Relaxed surfaces of La2Zr2O7 (Fd-3m)

Miller indices refer to the conventional cell with roughly a = 10.8 Å. A slab's termination, or an adsorbate's site, needn't be the most stable one. Unless it was free, the lattice is the bulk crystal's, which may come from another functional.

A (110) slab (8 La, 28 O and 8 Zr atoms), relaxed in RPBE with the first 12 atoms held:
44
Lattice="7.736 0 0 0 10.9403 0 0 0 23.376" pbc="T T F"
O 4.208 4.103 11.348
O 7.396 4.103 11.348
O 0.34 6.838 11.348
O 3.528 6.838 11.348
La 1.934 2.735 11.688
Zr 5.802 2.735 11.688
Zr 1.934 8.205 11.688
La 5.802 8.205 11.688
O 4.208 1.368 12.028
O 7.396 1.368 12.028
O 0.34 9.573 12.028
O 3.528 9.573 12.028
La 5.802 7.709 7.937
Zr 5.802 2.827 7.989
O 0.065 6.792 8.069
O 3.803 6.792 8.069
O 4.333 3.926 8.283
O 7.271 3.926 8.283
O 5.802 1.624 9.529
O 5.802 9.46 9.529
Zr 0.083 5.556 9.61
Zr 3.785 5.556 9.61
O 1.934 1.246 9.908
O 1.934 4.812 9.898
O 5.802 6.342 9.86
O 1.934 9.206 9.914
La 0.115 10.808 10.104
La 3.753 10.808 10.104
La 3.983 5.338 13.272
La 7.621 5.338 13.272
O 1.934 0.872 13.516
O 5.802 3.736 13.462
O 5.802 6.717 13.468
O 5.802 10.282 13.478
Zr 3.951 0.086 13.766
Zr 7.653 0.086 13.766
O 1.934 3.99 13.847
O 1.934 7.094 13.847
O 0.465 9.396 15.093
O 3.403 9.396 15.093
O 3.933 1.321 15.307
O 7.671 1.321 15.307
La 1.934 2.239 15.439
Zr 1.934 8.298 15.387

A (110) slab with H added as an adsorbate (1 H, 8 La, 28 O and 8 Zr atoms, net moment 0.5 μB), relaxed in RPBE with the first 28 atoms held:
45
Lattice="7.736 0 0 0 10.9403 0 0 0 23.376" pbc="T T F"
Zr 5.802 2.827 6.739
La 5.802 7.709 6.687
O 0.065 6.792 6.819
O 3.803 6.792 6.819
O 4.333 3.926 7.033
O 7.271 3.926 7.033
O 5.802 1.624 8.279
O 5.802 9.46 8.279
Zr 0.083 5.556 8.36
Zr 3.785 5.556 8.36
O 1.934 4.812 8.648
O 5.802 6.342 8.61
O 1.934 1.246 8.658
O 1.934 9.206 8.664
La 0.115 10.808 8.854
La 3.753 10.808 8.854
O 4.208 4.103 10.098
O 7.396 4.103 10.098
O 0.34 6.838 10.098
O 3.528 6.838 10.098
La 1.934 2.735 10.438
Zr 5.802 2.735 10.438
Zr 1.934 8.205 10.438
La 5.802 8.205 10.438
O 4.208 1.368 10.778
O 7.396 1.368 10.778
O 0.34 9.573 10.778
O 3.528 9.573 10.778
La 3.971 5.356 12.03
La 7.614 5.359 12.028
O 5.791 3.739 12.229
O 5.788 6.721 12.196
O 5.796 10.277 12.222
O 1.961 0.871 12.386
Zr 3.934 10.911 12.428
Zr 7.66 0.063 12.518
O 1.944 7.15 12.534
O 1.903 3.94 12.623
O 0.429 9.469 13.869
O 3.402 9.522 13.882
O 4.142 1.489 13.985
O 7.573 1.454 13.969
H 5.03 1.875 14.091
Zr 1.924 8.338 14.103
La 1.825 2.3 14.196

A (211) slab (20 La, 70 O and 20 Zr atoms), relaxed in r2SCAN with the first 38 atoms held:
110
Lattice="7.6244 0 0 0 18.6759 0 0 0 26.6449" pbc="T T F"
O 1.906 11.401 11.505
O 1.906 16.07 11.505
O 4.144 3.62 12.03
O 7.292 3.62 12.03
O 4.144 17.627 12.03
O 7.292 17.627 12.03
La 0 6.225 12.222
La 3.812 6.225 12.222
Zr 0 15.563 12.222
Zr 3.812 15.563 12.222
O 0.332 8.831 12.414
O 3.48 8.831 12.414
O 0.332 13.5 12.414
O 3.48 13.5 12.414
O 5.718 1.049 12.939
O 5.718 15.056 12.939
O 1.906 0.778 13.322
La 1.906 3.113 13.322
Zr 5.718 3.113 13.322
O 1.906 5.447 13.322
Zr 1.906 12.451 13.322
La 5.718 12.451 13.322
O 5.718 5.176 13.706
O 5.718 9.845 13.706
O 0.332 11.401 14.231
O 3.48 11.401 14.231
O 0.332 16.07 14.231
O 3.48 16.07 14.231
La 0 0 14.423
La 3.812 0 14.423
Zr 0 9.338 14.423
Zr 3.812 9.338 14.423
O 4.144 2.605 14.615
O 7.292 2.605 14.615
O 4.144 7.274 14.615
O 7.292 7.274 14.615
O 1.906 8.831 15.14
O 1.906 13.5 15.14
O 0.33 6.394 7.764
O 3.296 7.148 7.832
O 6.237 16.612 7.799
La 7.367 0.216 7.907
O 0.147 2.272 7.936
Zr 3.93 8.897 7.977
O 5.619 8.548 8.602
O 5.686 13.202 8.597
O 2.13 3.882 8.801
O 1.565 17.805 8.776
Zr 1.817 5.907 8.921
La 5.941 5.966 8.857
Zr 5.762 15.133 8.936
O 1.894 13.317 8.97
La 1.833 15.631 9.147
O 5.695 3.581 9.353
O 3.343 9.933 9.545
Zr 0.198 3.102 9.78
Zr 3.77 3.301 10.033
O 3.758 5.4 10.021
O 0.219 10.002 9.951
La 0.05 12.31 10.026
O 7.238 0.928 10.139
O 0.218 5.195 10.061
La 3.709 12.446 10.083
O 4.094 15.2 10.062
O 4.228 1.114 10.21
O 7.316 15.052 10.157
O 1.842 7.307 10.591
O 1.893 2.42 10.889
La 1.994 0.124 10.98
Zr 1.79 9.284 11.033
O 5.779 7.022 11.078
La 5.816 9.289 11.085
O 5.65 11.676 11.138
Zr 5.678 0.156 11.247
Zr 5.678 6.069 15.398
O 5.65 13.225 15.507
Zr 1.79 15.618 15.612
La 5.816 15.613 15.56
O 5.779 17.879 15.567
La 1.994 6.101 15.665
O 1.893 3.805 15.755
O 1.842 17.594 16.054
O 4.228 5.111 16.435
O 7.238 5.298 16.506
O 7.316 9.849 16.487
O 3.758 0.826 16.623
O 0.218 1.031 16.584
Zr 3.77 2.924 16.612
O 4.094 9.701 16.582
La 3.709 12.455 16.562
La 0.05 12.591 16.619
O 0.219 14.899 16.693
Zr 0.198 3.123 16.864
O 3.343 14.968 17.1
O 5.695 2.645 17.292
La 1.833 9.271 17.498
Zr 1.817 0.318 17.724
Zr 5.762 9.768 17.709
O 1.894 11.584 17.675
La 5.941 0.259 17.788
O 2.13 2.344 17.844
O 1.565 7.096 17.869
O 5.686 11.699 18.048
O 5.619 16.353 18.043
O 0.147 3.953 18.708
La 7.367 6.01 18.738
Zr 3.93 16.004 18.668
O 6.237 8.289 18.846
O 3.296 17.753 18.813
O 0.33 18.507 18.881

A (211) slab (32 La, 112 O and 32 Zr atoms), relaxed in r2SCAN with the first 60 atoms held:
176
Lattice="7.6244 0 0 0 18.6759 0 0 0 33.2478" pbc="T T F"
O 5.718 5.176 13.706
O 5.718 9.845 13.706
O 0.332 11.401 14.231
O 3.48 11.401 14.231
O 0.332 16.07 14.231
O 3.48 16.07 14.231
La 0 0 14.423
La 3.812 0 14.423
Zr 0 9.338 14.423
Zr 3.812 9.338 14.423
O 4.144 2.605 14.615
O 7.292 2.605 14.615
O 4.144 7.274 14.615
O 7.292 7.274 14.615
O 1.906 8.831 15.14
O 1.906 13.5 15.14
La 1.906 6.225 15.523
Zr 5.718 6.225 15.523
O 5.718 13.229 15.523
Zr 1.906 15.563 15.523
La 5.718 15.563 15.523
O 5.718 17.898 15.523
O 1.906 3.62 15.907
O 1.906 17.627 15.907
O 4.144 5.176 16.432
O 7.292 5.176 16.432
O 4.144 9.845 16.432
O 7.292 9.845 16.432
Zr 0 3.113 16.624
Zr 3.812 3.113 16.624
La 0 12.451 16.624
La 3.812 12.451 16.624
O 0.332 1.049 16.816
O 3.48 1.049 16.816
O 0.332 15.056 16.816
O 3.48 15.056 16.816
O 5.718 2.605 17.341
O 5.718 7.274 17.341
Zr 1.906 0 17.724
La 5.718 0 17.724
O 1.906 7.003 17.724
La 1.906 9.338 17.724
Zr 5.718 9.338 17.724
O 1.906 11.672 17.724
O 5.718 11.401 18.108
O 5.718 16.07 18.108
O 0.332 3.62 18.633
O 3.48 3.62 18.633
O 0.332 17.627 18.633
O 3.48 17.627 18.633
La 0 6.225 18.825
La 3.812 6.225 18.825
Zr 0 15.563 18.825
Zr 3.812 15.563 18.825
O 4.144 8.831 19.016
O 7.292 8.831 19.016
O 4.144 13.5 19.016
O 7.292 13.5 19.016
O 1.906 1.049 19.542
O 1.906 15.056 19.542
O 0.334 6.355 7.764
O 3.274 7.134 7.812
O 6.227 16.612 7.796
La 7.363 0.138 7.889
O 0.152 2.219 7.903
Zr 3.938 8.877 7.955
O 5.623 8.507 8.598
O 5.696 13.206 8.614
O 1.575 17.781 8.748
O 2.134 3.852 8.792
La 5.958 5.949 8.84
Zr 1.827 5.89 8.92
O 1.898 13.3 8.952
Zr 5.763 15.137 8.958
La 1.834 15.583 9.182
O 5.707 3.546 9.352
O 3.325 9.919 9.49
Zr 0.202 3.051 9.721
Zr 3.77 3.293 10.025
O 3.781 5.388 9.973
O 0.216 10.018 9.96
La 0.055 12.322 10.032
O 7.256 0.897 10.133
O 0.229 5.139 10.075
La 3.72 12.44 10.078
O 4.093 15.212 10.067
O 4.221 1.124 10.199
O 7.316 15.039 10.167
O 1.858 7.264 10.585
La 2.057 0.104 10.893
O 1.892 2.401 10.889
Zr 1.805 9.267 11.034
O 5.811 6.987 11.062
La 5.861 9.279 11.075
O 5.656 11.651 11.138
Zr 5.687 0.207 11.27
O 1.993 11.368 11.513
O 1.893 16.008 11.529
O 4.171 17.606 11.924
O 7.266 3.468 12.013
O 4.081 3.626 12.027
O 7.124 17.519 11.965
La 3.82 6.281 12.139
La 7.601 6.127 12.231
O 3.449 8.871 12.346
O 3.457 13.53 12.331
Zr 3.818 15.591 12.261
Zr 7.596 15.569 12.28
O 0.35 8.809 12.41
O 0.319 13.465 12.37
O 5.698 15.017 12.938
O 5.702 1.021 13.037
O 1.906 0.656 13.257
La 1.879 3.067 13.287
Zr 5.741 3.182 13.297
O 1.933 5.432 13.321
Zr 1.903 12.429 13.303
La 5.72 12.384 13.311
O 5.745 0.794 19.927
La 1.908 12.517 19.937
Zr 5.715 12.472 19.944
Zr 1.928 3.043 19.951
La 5.691 3.158 19.961
O 5.718 5.57 19.991
O 1.89 5.204 20.211
O 1.886 9.884 20.31
O 4.162 16.093 20.837
O 4.131 11.436 20.878
O 7.269 11.371 20.917
O 7.261 16.03 20.902
La 3.789 0.099 21.017
Zr 0.006 9.31 20.987
Zr 3.784 9.332 20.968
La 0.008 18.62 21.109
O 0.269 2.599 21.221
O 3.454 2.757 21.235
O 0.359 7.295 21.324
O 3.312 7.382 21.283
O 5.705 8.893 21.718
O 5.805 13.533 21.734
Zr 1.874 6.018 21.978
O 1.844 13.25 22.11
La 2.049 15.622 22.173
Zr 5.617 15.634 22.214
O 1.999 17.914 22.186
O 5.704 3.824 22.358
La 5.869 6.121 22.355
O 5.67 17.637 22.663
O 0.409 5.101 23.049
O 3.443 5.328 23.115
O 3.504 9.862 23.081
O 4.041 1.086 23.173
Zr 7.583 2.932 23.223
O 0.281 9.69 23.18
La 7.532 12.461 23.17
La 3.868 12.579 23.216
O 7.594 0.837 23.274
O 4.028 14.883 23.288
Zr 4.014 3.174 23.527
O 7.137 14.982 23.758
O 1.895 2.679 23.896
La 5.646 9.318 24.065
Zr 5.639 0.335 24.328
Zr 1.951 9.764 24.29
O 5.71 11.602 24.296
La 2.146 0.276 24.407
O 5.946 2.373 24.455
O 5.387 7.12 24.5
O 1.884 11.695 24.634
O 1.811 16.394 24.65
O 3.965 4.006 25.345
Zr 0.126 16.024 25.293
La 3.551 6.087 25.359
O 7.086 17.767 25.436
O 2.415 8.289 25.452
O 4.147 18.546 25.484
